Relaxed structures from a DFT study of Sr in place of Hf paired with a vacancy of O at the 180° domain wall on (010) in polar orthorhombic (Pca21) Hf0.5Zr0.5O2

They can include metastable forms and reference structures, such as a clean host or a free molecule. Learned potentials proposed many of the starting structures, and made any amorphous part.

The defect with the wall at one place (Hf27O111SrZr28), relaxed in r2SCAN+rVV10:
167
Lattice="5.0629 5.2509 0 -5.0629 5.2509 0 0.001 0.0001 35.2089" pbc="T T T"
O -1.294 1.383 0.254
O -3.841 6.509 0.257
O 1.222 6.51 0.257
O -1.293 6.634 0.253
Hf 0.003 2.812 1.166
Zr -2.53 5.082 1.172
Zr 2.533 5.082 1.172
Hf 0.002 8.064 1.167
O 1.886 3.277 2.121
O -0.635 4.57 2.149
O 1.885 8.529 2.122
O -0.636 9.821 2.15
O -0.621 1.948 2.901
O -3.164 5.904 2.926
O 1.898 5.904 2.926
O -0.621 7.199 2.901
Hf 0.023 0.185 3.861
Hf 0.023 5.436 3.861
Zr -2.509 7.713 3.855
Zr 2.554 7.713 3.854
O -1.24 3.878 4.817
O -3.786 4.018 4.814
O 1.277 4.018 4.814
O -1.24 9.129 4.817
O 1.282 1.395 5.244
O -1.234 6.502 5.242
O 3.829 6.502 5.242
O 1.282 6.646 5.244
Hf 0.021 2.812 6.175
Zr -2.51 5.092 6.182
Zr 2.553 5.092 6.182
Hf 0.022 8.063 6.175
O -3.169 3.287 7.133
O 1.894 3.287 7.132
O -0.623 4.574 7.157
O -0.624 9.825 7.157
O -0.631 1.954 7.909
O -3.171 5.906 7.936
O 1.892 5.906 7.937
O -0.631 7.206 7.909
Hf 0.006 0.197 8.87
Hf 0.006 5.448 8.87
Zr -2.527 7.715 8.864
Zr 2.535 7.715 8.865
O 1.228 3.898 9.802
O -1.289 4.017 9.804
O 3.775 4.017 9.803
O 1.228 9.149 9.804
O 1.257 1.393 10.253
O -1.259 6.521 10.258
O 3.805 6.522 10.258
O 1.256 6.645 10.256
Hf -0.039 2.823 11.166
Zr -2.571 5.095 11.172
Zr 2.493 5.093 11.174
Hf -0.042 8.074 11.169
O -1.915 3.295 12.129
O 3.139 3.289 12.124
O 0.601 4.578 12.156
O 0.603 9.827 12.157
O 0.581 1.955 12.896
O -1.938 5.918 12.926
O 3.124 5.917 12.923
O 0.577 7.205 12.901
Hf -0.072 0.193 13.863
Hf -0.079 5.441 13.86
Zr -2.605 7.727 13.857
Zr 2.461 7.729 13.85
O 1.182 3.876 14.833
O -1.337 4.045 14.847
O 3.739 4.035 14.821
O 1.198 9.127 14.83
O 1.186 1.244 15.227
O -1.335 1.431 15.236
O 1.18 6.499 15.232
O -1.337 6.666 15.251
Hf -0.067 2.821 16.196
Zr -2.601 5.115 16.198
Zr 2.455 5.115 16.182
Hf -0.054 8.055 16.182
O 3.192 3.33 17.163
O -1.857 3.358 17.249
O 0.626 4.558 17.226
O 0.639 9.788 17.181
O 0.637 1.922 17.845
O 3.136 5.965 17.866
O 0.603 7.172 17.898
O -1.913 5.923 17.953
Hf -0.125 0.164 18.831
Zr -2.59 7.764 18.841
Hf -0.123 5.421 18.915
Zr 2.42 7.766 18.902
O 1.2 3.882 19.865
O 3.679 4.081 19.875
O 1.117 9.134 19.892
O 1.148 1.214 20.127
O -1.352 1.425 20.157
O -1.34 4.084 20.17
O 1.173 6.462 20.235
O -1.308 6.812 20.248
Zr 2.386 5.055 21.176
Hf -0.011 2.641 21.281
Zr -2.624 5.38 21.318
Hf 0.079 8.03 21.34
O 0.753 4.319 22.313
O -3.559 3.995 22.442
O -1.47 8.971 22.417
O 1.331 1.721 22.517
O -1.358 1.925 22.623
O 0.958 6.851 22.828
O -1.506 6.029 22.871
Sr -0.046 0.123 23.82
Hf 0.048 5.348 24.021
Zr -2.466 7.687 24.057
Zr 2.401 7.756 24.09
O 1.201 3.816 24.923
O -1.331 4.032 24.899
O 3.68 3.918 25.105
O 1.231 9.019 25.173
O 1.233 6.446 25.332
O -3.725 6.609 25.403
O -1.222 6.583 25.351
O 3.683 6.667 25.42
Hf -0.042 2.755 26.326
Zr -2.59 5.087 26.361
Zr 2.507 5.075 26.385
Hf -0.075 8.042 26.415
O -1.847 3.32 27.349
O 0.639 4.536 27.318
O -1.859 8.56 27.424
O 0.642 9.809 27.402
O 0.627 1.921 28.065
O -1.866 5.933 28.073
O 3.182 5.921 28.104
O 0.674 7.143 28.06
Hf -0.042 5.408 29.036
Zr 2.5 7.72 29.041
Hf -0.053 0.175 29.074
Zr -2.589 7.7 29.076
O 1.204 3.861 30.018
O -1.305 4.026 30.025
O 3.756 4.026 30.044
O 1.213 9.104 30.029
O -1.317 1.404 30.444
O -3.864 6.484 30.447
O 1.2 6.482 30.428
O -1.31 6.635 30.432
Hf -0.056 2.805 31.387
Zr -2.583 5.079 31.392
Zr 2.472 5.091 31.389
Hf -0.053 8.047 31.379
O -1.92 3.279 32.344
O 3.134 3.273 32.34
O 0.594 4.563 32.366
O 0.598 9.808 32.368
O 0.6 1.941 33.114
O -1.92 5.898 33.141
O 3.143 5.898 33.141
O 0.606 7.19 33.111
Hf -0.039 0.184 34.076
Hf -0.04 5.437 34.078
Zr -2.57 7.706 34.07
Zr 2.493 7.704 34.074
O -1.263 3.888 35.01
O -3.81 4.003 35.012
O 1.252 4.005 35.011
O -1.263 9.139 35.009

The defect with the wall at one place (Hf27O111SrZr28), relaxed in r2SCAN+rVV10:
167
Lattice="5.0629 5.2509 0 -5.0629 5.2509 0 0.001 0.0001 35.2089" pbc="T T T"
O -1.225 1.374 0.206
O -3.772 6.505 0.211
O 1.291 6.504 0.209
O -1.225 6.625 0.208
Hf 0.066 2.803 1.125
Zr -2.467 5.076 1.133
Zr 2.597 5.075 1.129
Hf 0.066 8.055 1.125
O -3.123 3.272 2.078
O 1.94 3.273 2.082
O -0.583 4.556 2.111
O -0.581 9.811 2.103
O -0.57 1.937 2.852
O -3.11 5.892 2.882
O 1.943 5.902 2.874
O -0.572 7.192 2.856
Hf 0.072 0.169 3.82
Hf 0.074 5.431 3.816
Zr -2.459 7.71 3.817
Zr 2.605 7.701 3.809
O -1.191 3.861 4.793
O -3.741 4.006 4.784
O 1.323 4.031 4.777
O -1.197 9.11 4.779
O 1.322 1.394 5.188
O -1.187 6.475 5.203
O 3.869 6.475 5.175
O 1.329 6.651 5.199
Hf 0.057 2.793 6.132
Zr -2.472 5.072 6.137
Zr 2.581 5.103 6.161
Hf 0.054 8.036 6.152
O 1.887 3.305 7.097
O -0.657 9.778 7.126
O -0.664 4.514 7.214
O 1.864 8.56 7.155
O -0.666 1.919 7.79
O -3.169 5.933 7.828
O 1.86 5.932 7.903
O -0.612 7.16 7.869
Hf 0.076 0.163 8.78
Zr -2.491 7.704 8.794
Hf 0.046 5.403 8.878
Zr 2.598 7.729 8.865
O 1.353 3.972 9.78
O -1.187 9.119 9.813
O -3.738 4.047 9.856
O -1.185 3.832 10.02
O 3.841 6.404 10.046
O 1.212 1.47 10.086
O -1.281 6.425 10.194
O 1.297 6.671 10.303
Zr 2.623 5.07 11.065
Hf -0.054 7.998 11.233
Hf 0.067 2.726 11.305
Zr -2.574 5.133 11.257
O 1.052 4.329 12.266
O 3.626 3.909 12.377
O 1.359 8.84 12.39
O -1.338 1.636 12.464
O -3.416 6.734 12.493
O -1.38 4.306 12.677
O -0.563 6.818 12.799
Sr -4.966 5.332 13.786
Zr -2.319 2.733 13.946
Hf 0.117 5.208 13.925
Zr -2.213 7.681 13.992
O 1.564 4.038 14.893
O 1.391 6.648 14.894
O -0.948 3.813 15.029
O -3.488 4.026 15.089
O -1.041 8.927 15.109
O -1.067 6.392 15.267
O -3.522 6.702 15.334
O -1.19 1.386 15.39
Zr 2.818 5.075 16.289
Hf 0.295 7.962 16.299
Hf 0.245 2.72 16.351
Zr -2.329 5.118 16.381
O 2.012 3.324 17.34
O -0.509 4.498 17.346
O -0.472 9.771 17.327
O -3.048 3.293 17.359
O 1.95 5.97 17.911
O -0.491 1.885 18.046
O -0.552 7.126 17.958
O -3.073 5.929 18.059
Zr -2.324 2.451 19.015
Hf -4.874 5.392 19.028
Hf 0.194 5.41 18.987
Zr -2.345 7.713 19.004
O -1.064 3.842 19.988
O -3.607 4.016 19.995
O 1.453 4.03 19.979
O -1.063 9.086 19.983
O -1.063 1.206 20.398
O -1.051 6.468 20.372
O -3.606 6.641 20.401
O 1.464 6.636 20.356
Hf 0.191 2.787 21.34
Zr -2.333 5.081 21.346
Hf 0.198 8.031 21.338
Zr 2.721 5.07 21.353
O -3.01 3.263 22.296
O 2.048 3.267 22.298
O -0.467 4.547 22.324
O -0.47 9.789 22.323
O -0.487 1.925 23.063
O -3.026 5.881 23.097
O 2.029 5.889 23.088
O -0.491 7.174 23.059
Hf 0.151 0.171 24.032
Hf 0.149 5.424 24.036
Zr -2.384 7.689 24.029
Zr 2.681 7.692 24.029
O -3.696 3.872 24.963
O 1.367 3.873 24.962
O -1.149 3.991 24.965
O -1.149 9.241 24.964
O -1.119 1.243 25.416
O -1.12 6.495 25.418
O -3.668 6.62 25.417
O 1.396 6.62 25.415
Hf 0.094 2.799 26.329
Zr -2.436 5.066 26.335
Zr 2.628 5.066 26.334
Hf 0.094 8.05 26.33
O -1.795 3.26 27.283
O -4.337 4.556 27.312
O 0.726 4.556 27.311
O -1.795 8.512 27.283
O 0.704 1.929 28.062
O -1.815 5.892 28.086
O 3.248 5.892 28.086
O 0.704 7.18 28.062
Hf 0.052 0.168 29.024
Hf 0.052 5.419 29.024
Zr -2.48 7.699 29.017
Zr 2.583 7.699 29.017
O 1.307 3.86 29.978
O -1.209 4.003 29.974
O 3.854 4.003 29.974
O 1.308 9.111 29.978
O -1.213 1.377 30.405
O -3.76 6.487 30.403
O 1.303 6.487 30.403
O -1.213 6.628 30.405
Hf 0.04 2.797 31.338
Zr -2.491 5.074 31.345
Zr 2.572 5.074 31.345
Hf 0.039 8.048 31.338
O -1.841 3.267 32.293
O -4.387 4.559 32.318
O 0.677 4.559 32.318
O -1.841 8.518 32.292
O 0.677 1.935 33.071
O -1.846 5.89 33.098
O 3.217 5.89 33.098
O 0.676 7.186 33.071
Hf 0.034 0.178 34.033
Hf 0.033 5.428 34.033
Zr -2.497 7.698 34.027
Zr 2.566 7.699 34.027
O -1.194 3.881 34.965
O -3.742 3.997 34.967
O 1.322 3.997 34.967
O -1.194 9.131 34.963

The defect with the wall at one place (Hf27O111SrZr28), relaxed in r2SCAN+rVV10:
167
Lattice="5.0629 5.2509 0 -5.0629 5.2509 0 0.001 0.0001 35.2089" pbc="T T T"
O -1.296 1.377 0.237
O -3.842 6.503 0.236
O 1.221 6.503 0.236
O -1.296 6.628 0.237
Hf 0.004 2.802 1.151
Zr -2.529 5.07 1.151
Zr 2.534 5.07 1.152
Hf 0.004 8.053 1.151
O 1.892 3.26 2.104
O -0.633 4.553 2.134
O 1.892 8.511 2.104
O -0.632 9.804 2.134
O -0.608 1.924 2.885
O -3.155 5.885 2.907
O 1.908 5.885 2.908
O -0.608 7.175 2.884
Hf 0.041 0.158 3.847
Hf 0.041 5.41 3.847
Zr -2.491 7.688 3.835
Zr 2.572 7.689 3.836
O -1.217 3.846 4.802
O -3.764 3.989 4.799
O 1.297 3.987 4.799
O -1.217 9.095 4.801
O 1.305 1.362 5.228
O -1.213 6.47 5.226
O 3.85 6.47 5.226
O 1.305 6.613 5.227
Hf 0.048 2.776 6.162
Zr -2.484 5.055 6.168
Zr 2.581 5.052 6.162
Hf 0.049 8.026 6.164
O 1.926 3.244 7.119
O -0.595 4.531 7.145
O 1.929 8.494 7.116
O -0.593 9.784 7.143
O -0.593 1.905 7.897
O -3.137 5.862 7.925
O 1.929 5.859 7.917
O -0.59 7.158 7.896
Zr 2.579 7.659 8.844
Hf 0.044 0.147 8.859
Hf 0.053 5.391 8.86
Zr -2.484 7.669 8.851
O 1.278 3.845 9.797
O -1.239 3.95 9.796
O 3.82 3.967 9.793
O 1.274 9.092 9.782
O -1.212 6.46 10.237
O -3.758 6.585 10.248
O 1.308 6.583 10.233
O 3.849 6.465 10.256
Zr -2.521 5.02 11.142
Hf 0.012 2.756 11.172
Zr 2.546 5.037 11.182
Hf 0.014 8.01 11.15
O -1.865 3.228 12.134
O 0.664 4.508 12.145
O -1.863 8.475 12.105
O 0.665 9.76 12.142
O 0.616 1.881 12.907
O -1.861 5.845 12.885
O 0.663 7.134 12.855
O 3.19 5.843 12.962
Hf -0.033 5.393 13.83
Zr -2.516 7.614 13.827
Hf 0.007 0.081 13.868
Zr 2.538 7.655 13.873
O 1.28 3.805 14.793
O 1.239 9.015 14.831
O -1.262 9.164 14.817
O -1.257 3.961 14.869
O -3.758 6.341 15.168
O 1.252 6.412 15.158
O -1.229 6.642 15.201
O 3.808 6.522 15.385
Zr 2.45 4.961 16.059
Hf 0.071 2.725 16.221
Zr -2.456 5.052 16.265
Hf 0.07 7.983 16.259
O 0.82 4.45 17.209
O -3.899 4.158 17.32
O -1.523 3.159 17.386
O 3.524 3.666 17.368
O 1.08 1.853 17.657
O -1.578 6.088 17.79
O 1.066 6.899 17.758
Sr -0.134 0.157 18.79
Hf 0.003 5.416 18.936
Zr -2.563 7.759 18.998
Zr 2.355 7.956 19.018
O 1.111 3.885 19.867
O -1.384 4.187 19.958
O 3.584 4.015 20.081
O 1.157 9.101 20.101
O -1.46 1.564 20.226
O 1.143 6.52 20.285
O -1.298 6.691 20.268
O 1.25 1.416 20.403
Hf -0.117 2.83 21.283
Zr -2.655 5.189 21.339
Zr 2.409 5.158 21.327
Hf -0.147 8.093 21.369
O -1.91 3.374 22.315
O 0.603 4.579 22.294
O 3.147 3.368 22.386
O 0.595 9.847 22.36
O 0.578 1.975 23.026
O -1.895 5.996 23.03
O 3.161 5.995 23.008
O 0.624 7.189 23.008
Hf -0.103 0.225 24.022
Hf -0.089 5.457 24.006
Zr -2.641 7.76 24.031
Zr 2.447 7.774 23.995
O 1.155 3.9 24.992
O -1.352 4.077 24.993
O 3.707 4.082 25.009
O 1.163 9.141 24.993
O 1.152 1.264 25.4
O -1.368 1.454 25.385
O 1.156 6.513 25.38
O -1.357 6.69 25.388
Hf -0.091 8.081 26.346
Hf -0.097 2.833 26.353
Zr -2.625 5.123 26.354
Zr 2.433 5.133 26.356
O -1.928 3.327 27.329
O 3.131 3.325 27.327
O 0.592 4.57 27.355
O 0.597 9.818 27.358
O 0.597 7.195 28.05
O 0.59 1.948 28.055
O -1.925 5.944 28.081
O 3.142 5.946 28.08
Hf -0.079 0.197 29.044
Hf -0.081 5.449 29.045
Zr -2.611 7.735 29.032
Zr 2.452 7.734 29.035
O 1.181 3.881 30.007
O -1.334 4.038 30.005
O 3.729 4.039 30.005
O 1.181 9.13 30.008
O 1.176 1.254 30.419
O -1.342 1.411 30.422
O 1.176 6.506 30.418
O -1.341 6.663 30.421
Hf -0.076 2.814 31.366
Zr -2.609 5.099 31.369
Zr 2.454 5.098 31.369
Hf -0.077 8.066 31.367
O -1.942 3.289 32.323
O 3.12 3.289 32.322
O 0.58 4.57 32.348
O 0.58 9.821 32.348
O 0.589 1.947 33.094
O -1.93 5.903 33.121
O 3.133 5.903 33.122
O 0.589 7.198 33.094
Hf -0.047 0.187 34.062
Hf -0.047 5.437 34.062
Zr -2.576 7.705 34.052
Zr 2.487 7.704 34.052
O -1.265 3.882 34.99
O -3.814 4 34.995
O 1.249 4 34.995
O -1.265 9.133 34.99

The defect with the wall at one place (Hf27O111SrZr28), relaxed in r2SCAN+rVV10:
167
Lattice="5.0629 5.2509 0 -5.0629 5.2509 0 0.001 0.0001 35.2089" pbc="T T T"
O -1.293 1.373 0.237
O -3.838 6.499 0.236
O 1.225 6.499 0.236
O -1.293 6.624 0.237
Hf 0.008 2.797 1.151
Zr -2.525 5.065 1.15
Zr 2.538 5.066 1.151
Hf 0.008 8.048 1.151
O 1.895 3.256 2.105
O -0.631 4.547 2.134
O 1.895 8.507 2.105
O -0.631 9.797 2.135
O -0.604 1.917 2.882
O -3.151 5.88 2.904
O 1.912 5.88 2.905
O -0.603 7.168 2.882
Hf 0.049 0.151 3.845
Hf 0.048 5.403 3.845
Zr -2.484 7.683 3.833
Zr 2.579 7.684 3.833
O -1.209 3.834 4.805
O -3.757 3.987 4.803
O 1.305 3.986 4.803
O -1.209 9.085 4.805
O 1.312 1.363 5.222
O -1.206 6.456 5.22
O 3.857 6.457 5.22
O 1.313 6.612 5.223
Hf 0.051 2.765 6.163
Zr -2.479 5.049 6.166
Zr 2.585 5.049 6.165
Hf 0.053 8.015 6.165
O 1.903 3.253 7.139
O 1.908 8.501 7.139
O -0.618 4.506 7.166
O -0.616 9.758 7.165
O -0.605 1.878 7.875
O -3.151 5.874 7.897
O 1.919 5.87 7.902
O -0.602 7.13 7.874
Zr -2.463 7.665 8.846
Zr 2.605 7.661 8.848
Hf 0.069 0.131 8.857
Hf 0.076 5.373 8.858
O -1.177 3.804 9.822
O -3.73 3.967 9.809
O 1.329 3.965 9.825
O -1.184 9.066 9.817
O -1.178 6.434 10.223
O 3.888 6.439 10.247
O -3.724 6.591 10.231
O 1.34 6.587 10.238
Hf 0.084 2.74 11.194
Zr -2.448 5.024 11.164
Zr 2.616 5.024 11.193
Hf 0.082 8.006 11.162
O 1.954 3.217 12.13
O 1.963 8.454 12.125
O -0.575 4.49 12.17
O -0.558 9.752 12.168
O -3.118 5.823 12.903
O -0.585 7.108 12.861
O -0.556 1.88 12.958
O 1.968 5.834 12.95
Zr -2.446 7.595 13.844
Hf 0.091 0.103 13.905
Hf 0.055 5.403 13.861
Zr 2.622 7.667 13.858
O 1.319 3.826 14.777
O -1.202 3.945 14.842
O -1.22 9.144 14.809
O 1.304 9.082 14.768
O -3.703 6.541 15.226
O -1.16 6.489 15.237
O 1.336 6.603 15.215
O 3.894 6.389 15.397
Zr 2.469 4.957 16.048
Hf 0.078 2.745 16.22
Hf 0.097 8.039 16.214
Zr -2.401 5.014 16.254
O 0.73 4.562 17.144
O -3.998 4.269 17.203
O -1.643 3.137 17.304
O 3.442 3.673 17.358
O 0.951 1.993 17.779
O 0.894 7.028 17.849
O -1.722 6.045 17.871
Sr -0.129 0.157 18.802
Hf -0.029 5.448 18.947
Zr -2.575 7.758 19.021
Zr 2.355 7.941 19.048
O 1.111 3.924 19.867
O -1.384 4.165 19.95
O 3.59 4.004 20.088
O 1.163 9.111 20.098
O -1.462 1.553 20.234
O 1.147 6.529 20.31
O -1.298 6.677 20.306
O 1.249 1.428 20.44
Hf -0.113 2.84 21.288
Zr -2.648 5.188 21.347
Zr 2.408 5.153 21.331
Hf -0.143 8.097 21.377
O -1.919 3.368 22.312
O 0.596 4.581 22.299
O 3.142 3.363 22.391
O 0.591 9.852 22.36
O 0.563 1.984 23.041
O -1.908 5.987 23.048
O 3.152 5.99 23.018
O 0.613 7.193 23.023
Hf -0.105 0.227 24.027
Zr 2.419 2.508 24.039
Hf -0.091 5.458 24.016
Zr 2.446 7.772 24.001
O 1.156 3.902 24.997
O -1.352 4.073 24.996
O 3.708 4.08 25.013
O 1.164 9.143 24.996
O 1.151 1.264 25.408
O -1.369 1.451 25.392
O 1.156 6.514 25.388
O -1.356 6.688 25.396
Hf -0.09 8.082 26.349
Hf -0.097 2.831 26.357
Zr -2.625 5.121 26.358
Zr 2.434 5.132 26.36
O -1.93 3.325 27.331
O 3.13 3.323 27.33
O 0.591 4.57 27.358
O 0.596 9.818 27.36
O 0.589 1.947 28.061
O -1.926 5.941 28.085
O 3.142 5.943 28.085
O 0.596 7.194 28.054
Hf -0.078 0.195 29.048
Hf -0.08 5.448 29.048
Zr -2.61 7.733 29.035
Zr 2.453 7.732 29.038
O 1.183 3.879 30.009
O -1.332 4.035 30.007
O 3.732 4.036 30.007
O 1.183 9.129 30.01
O 1.178 1.252 30.422
O -1.34 1.408 30.425
O 1.178 6.504 30.421
O -1.339 6.66 30.424
Hf -0.074 2.812 31.368
Zr -2.607 5.096 31.371
Zr 2.456 5.096 31.37
Hf -0.074 8.063 31.369
O -1.941 3.286 32.323
O 3.122 3.286 32.323
O 0.582 4.567 32.348
O 0.582 9.818 32.349
O 0.591 1.944 33.095
O -1.927 5.899 33.123
O 3.135 5.899 33.123
O 0.592 7.195 33.095
Hf -0.044 0.183 34.063
Hf -0.043 5.433 34.063
Zr -2.573 7.7 34.053
Zr 2.49 7.7 34.052
O -1.261 3.878 34.989
O -3.811 3.996 34.995
O 1.252 3.996 34.995
O -1.261 9.129 34.989

The defect with the wall at one place (Hf27O111SrZr28), relaxed in r2SCAN+rVV10:
167
Lattice="5.0629 5.2509 0 -5.0629 5.2509 0 0.001 0.0001 35.2089" pbc="T T T"
O -1.224 1.38 0.239
O -3.77 6.508 0.239
O 1.292 6.508 0.239
O -1.224 6.631 0.239
Hf 0.073 2.807 1.156
Zr -2.46 5.076 1.158
Zr 2.603 5.076 1.158
Hf 0.073 8.058 1.156
O -3.106 3.267 2.103
O 1.957 3.267 2.103
O -0.567 4.56 2.131
O -0.567 9.811 2.131
O -0.549 1.933 2.882
O -3.095 5.892 2.905
O 1.968 5.892 2.905
O -0.549 7.184 2.881
Hf 0.097 0.168 3.848
Hf 0.097 5.419 3.848
Zr -2.435 7.698 3.838
Zr 2.628 7.698 3.839
O -1.163 3.853 4.8
O -3.711 4.003 4.798
O 1.352 4.002 4.798
O -1.163 9.104 4.799
O -1.163 1.224 5.217
O -1.162 6.475 5.217
O -3.708 6.63 5.22
O 1.355 6.63 5.219
Hf 0.093 2.783 6.163
Zr -2.438 5.069 6.168
Zr 2.626 5.068 6.166
Hf 0.093 8.034 6.163
O -3.119 3.272 7.13
O 1.943 3.273 7.133
O -0.58 4.527 7.16
O -0.578 9.779 7.157
O -0.571 1.901 7.867
O -3.117 5.894 7.894
O 1.944 5.896 7.89
O -0.572 7.154 7.868
Zr -2.434 7.688 8.848
Zr 2.63 7.683 8.843
Hf 0.097 0.148 8.856
Hf 0.1 5.402 8.854
O -1.158 3.835 9.816
O -3.704 3.987 9.806
O 1.358 4 9.808
O -1.16 9.085 9.809
O -1.159 1.208 10.217
O -1.157 6.455 10.222
O -3.703 6.612 10.228
O 1.362 6.617 10.229
Hf 0.101 2.769 11.171
Zr -2.429 5.042 11.168
Zr 2.633 5.06 11.186
Hf 0.1 8.02 11.173
O -3.107 3.25 12.143
O 1.971 3.249 12.115
O -0.55 9.782 12.139
O -0.572 4.513 12.182
O -0.558 1.896 12.867
O -3.107 5.858 12.912
O 1.941 5.878 12.934
O -0.565 7.131 12.874
Zr -2.459 7.631 13.833
Hf 0.11 0.132 13.852
Hf 0.086 5.395 13.878
Zr 2.622 7.675 13.881
O -1.203 9.086 14.697
O -3.73 3.948 14.833
O 1.335 3.916 14.759
O -1.182 3.834 14.851
O -1.153 1.197 15.168
O -1.157 6.478 15.236
O -3.702 6.59 15.293
O 1.384 6.558 15.342
Zr 2.678 4.936 16.03
Hf 0.079 2.767 16.204
Zr -2.426 5.065 16.228
Hf 0.079 8.023 16.226
O -0.74 9.707 17.007
O -0.543 4.564 17.153
O -3.218 3.35 17.267
O 1.854 3.402 17.251
O -0.781 1.949 17.79
O -2.742 5.962 17.99
O -0.47 7.224 17.981
Sr -4.878 5.297 18.931
Hf -0.092 5.387 18.93
Zr -2.343 2.56 18.965
Zr -2.445 7.744 18.999
O 1.744 6.09 19.299
O 1.162 3.797 19.877
O 3.713 3.933 20.049
O -1.287 4.061 19.967
O 1.357 8.765 20.238
O -0.992 6.529 20.429
O -1.266 1.449 20.535
O -3.56 6.67 20.492
Hf 0.062 2.789 21.347
Zr 2.53 5.136 21.253
Zr -2.506 5.079 21.399
Hf -0.127 8.131 21.47
O 0.709 4.65 22.244
O -1.718 3.406 22.42
O 3.189 3.424 22.399
O -4.382 4.636 22.36
O 0.785 7.16 22.959
O 0.695 1.986 23.104
O -1.791 6.016 23.058
O 3.231 5.959 23.063
Hf 0.02 5.434 24.008
Zr 2.574 7.732 24.022
Hf -0.017 0.225 24.055
Zr -2.538 7.743 24.084
O 1.256 3.902 25.001
O -1.239 4.071 25.027
O 3.81 4.062 25.029
O 1.264 9.132 24.99
O -1.257 1.435 25.428
O -3.8 6.519 25.438
O 1.252 6.506 25.382
O -1.242 6.676 25.406
Hf 0.005 2.835 26.381
Zr -2.521 5.109 26.372
Zr 2.529 5.125 26.378
Hf 0.015 8.076 26.361
O -1.837 3.315 27.345
O -1.843 8.564 27.335
O -4.374 4.564 27.365
O 0.69 4.568 27.371
O 0.675 1.945 28.08
O -1.833 5.939 28.093
O 3.229 5.936 28.099
O 0.692 7.187 28.061
Zr -2.522 7.731 29.049
Hf 0.012 0.191 29.06
Hf 0.009 5.447 29.064
Zr 2.543 7.728 29.056
O 1.268 3.879 30.016
O -1.247 4.035 30.014
O 3.815 4.033 30.012
O 1.268 9.127 30.015
O -1.252 1.404 30.435
O -3.797 6.503 30.431
O 1.264 6.506 30.431
O -1.252 6.658 30.431
Hf 0.008 2.814 31.377
Zr -2.525 5.096 31.382
Zr 2.539 5.094 31.382
Hf 0.007 8.066 31.379
O -1.865 3.285 32.326
O -1.865 8.536 32.326
O -4.407 4.573 32.352
O 0.656 4.573 32.352
O 0.665 1.948 33.101
O -1.855 5.904 33.128
O 3.207 5.903 33.129
O 0.664 7.199 33.101
Hf 0.027 0.188 34.07
Hf 0.028 5.439 34.07
Zr -2.503 7.707 34.062
Zr 2.561 7.707 34.061
O -1.193 3.885 34.991
O -3.742 4.005 34.995
O 1.322 4.005 34.995
O -1.193 9.136 34.991
